Relaxed structures: I-42d CuAlSe2(110) on R-3m RbTbSe2(10-11)

3 cells of CuAlSe2(110) on 4 of RbTbSe2(10-11), with [1-10] along [01-1-1]; the film is strained by +4.9% and −1.4% in the plane and −0.5% along its normal. The learned potential PET-MAD placed the film on the substrate, for up to three pairs of terminations. DFT then relaxed up to 6 Å on each side of the interface, with the rest of the substrate held and the rest of the film rigid, and the same atoms of each slab alone.

The interface (36 Al, 36 Cu, 20 Rb, 112 Se and 20 Tb atoms), relaxed in r2SCAN+rVV10:
224
Lattice="-2.1075 7.993 0 -14.7527 -7.993 0 0 0 56" pbc="T T F"
Rb -10.565 -2.473 6.983
Rb -4.243 5.52 6.983
Se -12.616 -0.073 7.962
Se -8.454 -0.134 7.995
Se -4.186 -0.073 7.962
Se -2.131 7.859 7.995
Tb -12.659 -6.736 9.136
Tb -6.337 1.257 9.136
Tb -10.522 1.308 9.177
Tb -2.092 1.308 9.177
Se -14.738 -4.859 9.933
Se -10.554 -4.797 9.875
Se -8.415 3.134 9.933
Se -4.232 3.196 9.875
Rb -12.699 -2.275 10.622
Rb -8.376 -2.294 10.642
Rb -4.269 -2.275 10.622
Rb -2.053 5.699 10.642
Se -14.741 0.283 11.72
Se -10.548 0.277 11.73
Se -6.311 0.283 11.72
Se -2.118 0.276 11.73
Tb -14.75 -5.92 12.595
Tb -12.646 2.094 12.585
Tb -8.428 2.074 12.595
Tb -4.216 2.094 12.585
Se -12.645 -4.21 13.549
Se -8.43 -4.21 13.549
Se -6.323 3.783 13.549
Se -2.107 3.783 13.549
Rb -14.753 -1.667 14.388
Rb -10.538 -1.667 14.388
Rb -6.323 -1.667 14.388
Rb -4.215 6.326 14.388
Se -14.753 -7.117 15.228
Se -12.645 0.875 15.228
Se -8.43 0.875 15.228
Se -4.215 0.875 15.228
Tb -12.645 -5.386 16.192
Tb -10.538 2.607 16.192
Tb -6.323 2.607 16.192
Tb -2.107 2.607 16.192
Se -14.753 -3.654 17.157
Se -10.538 -3.654 17.157
Se -8.43 4.339 17.157
Se -4.215 4.339 17.157
Rb -12.645 -1.111 17.996
Rb -8.43 -1.111 17.996
Rb -4.215 -1.111 17.996
Rb -2.107 6.882 17.996
Se -12.645 -6.562 18.835
Se -10.538 1.431 18.835
Se -6.323 1.431 18.835
Se -2.107 1.431 18.835
Tb -14.72 -4.855 19.804
Tb -10.546 -4.846 19.84
Tb -8.45 3.147 19.768
Tb -4.21 3.13 19.767
Se -6.323 4.929 20.575
Se -2.07 4.909 20.64
Se -8.468 -3.045 20.717
Se -12.63 -3.073 20.805
Rb -6.391 -0.463 21.618
Rb -2.068 -0.493 21.57
Rb -14.676 -0.539 21.764
Rb -10.563 -0.448 21.935
Se -8.455 2.066 22.437
Se -14.701 -6.011 22.499
Se -4.221 1.959 22.451
Se -12.641 2.123 22.552
Tb -6.33 3.891 23.107
Tb -2.125 3.841 23.18
Tb -8.338 -4.095 23.271
Tb -12.681 -4.14 23.424
Se -4.224 5.398 24.017
Se -6.256 -2.523 24.12
Se -14.848 -2.769 24.433
Se -10.455 -2.494 24.615
Rb -4.223 -0.296 25.335
Rb -15.942 0.175 25.466
Se -12.16 -4.918 26.76
Al -11.302 -2.678 26.827
Se -7.77 0.433 26.755
Se -13 -0.883 27.096
Se -3.603 5.912 27.077
Se -8.905 4.237 27.193
Se -2.385 1.765 27.323
Cu -12.758 1.495 27.595
Cu -6.571 -1.386 27.671
Cu -2.096 4.229 27.681
Al -7.56 2.411 27.963
Al -1.219 -0.146 28.35
Cu -8.925 0.179 28.84
Cu -13.064 -5.178 28.94
Se -9.926 -2.208 28.875
Al -8.203 -3.875 29.095
Se -14.992 -3.576 29.127
Al -14.22 -1.274 29.075
Se -4.692 -0.791 29.115
Al -3.933 1.544 29.133
Se -10.932 1.766 29.112
Se -5.621 3.251 29.078
Cu -4.801 5.82 29.114
Se -15.944 0.477 29.153
Cu -11.153 -2.552 30.943
Cu -0.685 0.125 30.945
Se -6.774 -3.536 31.049
Se -7.784 0.411 31.035
Cu -7.057 2.782 30.977
Al -1.662 4.08 31.023
Se -11.921 -4.904 31.073
Al -6.004 -1.246 31.086
Se -12.982 -0.914 31.1
Al -12.279 1.397 31.061
Se -2.503 1.782 31.075
Se -3.475 5.725 31.129
Se -14.101 -7.543 33.023
Al -13.343 -5.236 33.012
Cu -8.087 -3.9 33.018
Se -15.136 -3.587 33.007
Se -9.886 -2.214 33.023
Cu -14.409 -1.235 33.018
Se -4.599 -0.923 33.007
Al -9.128 0.093 33.012
Cu -3.872 1.429 33.018
Se -10.921 1.742 33.007
Se -5.671 3.115 33.023
Al -4.913 5.422 33.012
Se -11.994 -4.879 34.969
Se -6.706 -3.588 34.984
Al -11.236 -2.572 34.978
Cu -5.978 -1.238 34.972
Se -13.028 -0.923 34.984
Al -0.698 0.092 34.978
Se -7.779 0.45 34.969
Cu -12.301 1.426 34.972
Se -2.491 1.741 34.984
Al -7.021 2.757 34.978
Cu -1.763 4.091 34.972
Se -3.564 5.779 34.969
Se -14.082 -7.584 36.928
Cu -13.356 -5.232 36.939
Al -8.074 -3.904 36.933
Se -15.155 -3.546 36.944
Se -9.867 -2.255 36.928
Al -14.397 -1.239 36.933
Se -4.617 -0.882 36.944
Cu -9.141 0.097 36.939
Al -3.859 1.425 36.933
Se -10.94 1.782 36.944
Se -5.652 3.074 36.928
Cu -4.926 5.426 36.939
Se -11.975 -4.92 38.904
Se -6.725 -3.547 38.89
Cu -11.247 -2.57 38.893
Al -5.967 -1.24 38.899
Se -13.048 -0.882 38.89
Cu -0.71 0.094 38.893
Se -7.76 0.409 38.904
Al -12.289 1.425 38.899
Se -2.51 1.782 38.89
Cu -7.032 2.759 38.893
Al -1.752 4.089 38.899
Se -3.544 5.738 38.904
Se -15.136 -3.587 40.849
Se -4.599 -0.923 40.849
Se -10.921 1.742 40.849
Se -14.101 -7.543 40.864
Al -13.343 -5.236 40.853
Cu -8.087 -3.9 40.859
Se -9.886 -2.214 40.864
Cu -14.409 -1.235 40.859
Al -9.128 0.093 40.853
Cu -3.872 1.429 40.859
Se -5.671 3.115 40.864
Al -4.913 5.422 40.853
Se -11.994 -4.879 42.811
Se -6.706 -3.588 42.825
Al -11.236 -2.572 42.819
Cu -5.978 -1.238 42.813
Se -13.028 -0.923 42.825
Al -0.698 0.092 42.819
Se -7.779 0.45 42.811
Cu -12.301 1.426 42.813
Se -2.491 1.741 42.825
Al -7.021 2.757 42.819
Cu -1.763 4.091 42.813
Se -3.564 5.779 42.811
Se -14.038 -7.577 44.746
Se -9.823 -2.248 44.746
Se -5.608 3.081 44.746
Al -8.047 -3.925 44.785
Se -15.16 -3.549 44.768
Al -14.37 -1.261 44.785
Se -4.622 -0.884 44.768
Al -3.832 1.403 44.785
Se -10.945 1.78 44.768
Cu -13.341 -5.203 44.862
Cu -9.126 0.126 44.862
Cu -4.911 5.454 44.862
Se -6.667 -3.543 46.703
Al -5.995 -1.205 46.744
Se -12.989 -0.879 46.703
Al -12.317 1.46 46.744
Se -2.452 1.786 46.703
Al -1.78 4.124 46.744
Se -11.896 -4.8 46.761
Se -7.681 0.529 46.761
Se -3.466 5.858 46.761
Cu -10.926 -2.333 46.903
Cu -0.388 0.332 46.903
Cu -6.71 2.996 46.903
Al -13.78 -5.504 48.021
Al -9.565 -0.175 48.021
Al -5.35 5.153 48.021
Cu -8.541 -3.909 48.112
Cu -14.864 -1.245 48.112
Cu -4.326 1.419 48.112
Se -15.165 -3.648 48.664
Se -4.628 -0.984 48.664
Se -10.95 1.681 48.664
Se -14.114 -7.55 49.033
Se -9.899 -2.222 49.033
Se -5.684 3.107 49.033

The strained slab of I-42d CuAlSe2(110) alone (36 Al, 36 Cu and 72 Se atoms), relaxed in r2SCAN+rVV10:
144
Lattice="-2.1075 7.993 0 -14.7527 -7.993 0 0 0 35.84" pbc="T T F"
Se -12.008 -4.916 6.805
Se -7.793 0.413 6.806
Se -3.577 5.742 6.805
Se -13.054 -0.999 7.152
Se -2.516 1.665 7.152
Se -8.839 4.33 7.152
Cu -6.421 -1.277 7.693
Cu -12.744 1.387 7.692
Cu -2.206 4.052 7.693
Al -11.678 -2.862 7.823
Al -1.14 -0.197 7.823
Al -7.464 2.467 7.824
Cu -13.058 -4.997 8.922
Cu -8.844 0.333 8.922
Cu -4.628 5.661 8.922
Se -14.003 -7.474 9.071
Al -8.097 -3.879 9.081
Se -15.104 -3.551 9.133
Se -9.789 -2.146 9.071
Al -14.419 -1.215 9.081
Se -4.566 -0.886 9.132
Al -3.881 1.45 9.08
Se -10.889 1.778 9.132
Se -5.573 3.183 9.07
Cu -11.228 -2.551 10.975
Cu -0.69 0.114 10.975
Cu -7.013 2.778 10.975
Se -11.935 -4.924 11.079
Se -6.73 -3.562 11.059
Al -5.944 -1.27 11.057
Se -13.053 -0.898 11.059
Se -7.72 0.405 11.079
Al -12.267 1.394 11.058
Se -2.515 1.766 11.059
Al -1.729 4.058 11.058
Se -3.505 5.734 11.079
Se -14.1 -7.552 13.023
Al -13.342 -5.245 13.013
Cu -8.086 -3.909 13.019
Se -15.135 -3.596 13.008
Se -9.885 -2.223 13.023
Cu -14.408 -1.244 13.019
Se -4.597 -0.932 13.008
Al -9.127 0.084 13.013
Cu -3.871 1.42 13.019
Se -10.92 1.733 13.008
Se -5.67 3.106 13.023
Al -4.912 5.413 13.013
Se -11.993 -4.888 14.97
Se -6.705 -3.597 14.984
Al -11.235 -2.581 14.978
Cu -5.977 -1.247 14.972
Se -13.027 -0.932 14.984
Al -0.697 0.083 14.978
Se -7.778 0.441 14.97
Cu -12.3 1.418 14.972
Se -2.49 1.732 14.984
Al -7.019 2.748 14.978
Cu -1.762 4.082 14.972
Se -3.563 5.77 14.97
Se -14.081 -7.593 16.928
Cu -13.355 -5.241 16.939
Al -8.073 -3.912 16.933
Se -15.154 -3.555 16.944
Se -9.866 -2.264 16.928
Al -14.396 -1.248 16.933
Se -4.616 -0.891 16.944
Cu -9.139 0.088 16.939
Al -3.858 1.416 16.933
Se -10.938 1.774 16.944
Se -5.651 3.065 16.928
Cu -4.925 5.417 16.939
Se -11.974 -4.929 18.905
Se -6.724 -3.556 18.89
Cu -11.246 -2.579 18.893
Al -5.966 -1.249 18.899
Se -13.046 -0.891 18.89
Cu -0.709 0.085 18.893
Se -7.758 0.4 18.905
Al -12.288 1.416 18.899
Se -2.509 1.773 18.89
Cu -7.031 2.75 18.893
Al -1.751 4.08 18.899
Se -3.543 5.729 18.905
Se -15.135 -3.596 20.849
Se -4.597 -0.932 20.849
Se -10.92 1.733 20.849
Se -14.1 -7.552 20.865
Al -13.342 -5.245 20.854
Cu -8.086 -3.909 20.86
Se -9.885 -2.223 20.865
Cu -14.408 -1.244 20.86
Al -9.127 0.084 20.854
Cu -3.871 1.42 20.86
Se -5.67 3.106 20.865
Al -4.912 5.413 20.854
Se -11.993 -4.888 22.811
Se -6.705 -3.597 22.826
Al -11.235 -2.581 22.82
Cu -5.977 -1.247 22.814
Se -13.027 -0.932 22.826
Al -0.697 0.083 22.82
Se -7.778 0.441 22.811
Cu -12.3 1.418 22.814
Se -2.49 1.732 22.826
Al -7.019 2.748 22.82
Cu -1.762 4.082 22.814
Se -3.563 5.77 22.811
Se -14.037 -7.586 24.747
Se -9.822 -2.257 24.747
Se -5.607 3.072 24.747
Al -8.046 -3.934 24.785
Se -15.159 -3.558 24.768
Al -14.368 -1.27 24.785
Se -4.621 -0.893 24.768
Al -3.831 1.395 24.785
Se -10.944 1.771 24.768
Cu -13.34 -5.212 24.863
Cu -9.125 0.117 24.863
Cu -4.91 5.445 24.863
Se -6.666 -3.552 26.703
Al -5.994 -1.214 26.744
Se -12.988 -0.888 26.703
Al -12.316 1.451 26.744
Se -2.451 1.777 26.703
Al -1.779 4.115 26.744
Se -11.895 -4.809 26.762
Se -7.68 0.52 26.762
Se -3.465 5.849 26.762
Cu -10.925 -2.342 26.903
Cu -0.387 0.323 26.903
Cu -6.709 2.987 26.903
Al -13.779 -5.513 28.022
Al -9.564 -0.184 28.022
Al -5.349 5.144 28.022
Cu -8.54 -3.918 28.113
Cu -14.863 -1.254 28.113
Cu -4.325 1.41 28.113
Se -15.164 -3.657 28.664
Se -4.627 -0.992 28.664
Se -10.949 1.672 28.664
Se -14.113 -7.559 29.033
Se -9.897 -2.23 29.033
Se -5.682 3.098 29.033
